Relaxed crystal structures

LaMnNi4 (P6/mmm), relaxed in PBE:
{"group": "P6/mmm", "cell": {"a": 8.759, "c": 4.048}, "sites": [["La", "1a", 0, 0, 0], ["La", "2c", "1/3", "2/3", 0], ["Ni", "6j", 0.3278, 0, 0], ["Ni", "6m", 0.1695, 0.339, 0.5], ["Mn", "3g", 0.5, 0, 0.5]]}

ThMn2Ni2Cu (P6/mmm), relaxed in PBE:
{"group": "P6/mmm", "cell": {"a": 8.857, "c": 4.052}, "sites": [["Th", "1a", 0, 0, 0], ["Th", "2c", "1/3", "2/3", 0], ["Mn", "6j", 0.3264, 0, 0], ["Ni", "6m", 0.167, 0.334, 0.5], ["Cu", "3g", 0.5, 0, 0.5]]}

YMnNi2Al2 (P6/mmm), relaxed in PBE:
{"group": "P6/mmm", "cell": {"a": 9.019, "c": 4}, "sites": [["Y", "1a", 0, 0, 0], ["Y", "2d", "1/3", "2/3", 0.5], ["Mn", "3f", 0.5, 0, 0], ["Ni", "6l", 0.1815, 0.363, 0], ["Al", "6k", 0.3049, 0, 0.5]]}
